Relaxed surfaces of BaSnF4 (P4/nmm)

Miller indices refer to the conventional cell with roughly a = 4.3 Å, c = 11.2 Å. A slab's termination, or an adsorbate's site, needn't be the most stable one. Unless it was free, the lattice is the bulk crystal's, which may come from another functional.

A (001) slab (2 Ba, 8 F and 2 Sn atoms), relaxed in r2SCAN+rVV10:
12
Lattice="4.3066 0 0 0 4.3066 0 0 0 24.0273" pbc="T T F"
Sn 3.23 3.23 7.886
F 3.23 1.077 8.553
F 1.077 3.23 8.553
F 3.23 3.23 9.962
Ba 1.077 1.077 10.533
F 3.23 1.077 12.014
F 1.077 3.23 12.014
Ba 3.23 3.23 13.495
F 1.077 1.077 14.065
F 3.23 1.077 15.474
F 1.077 3.23 15.474
Sn 1.077 1.077 16.141
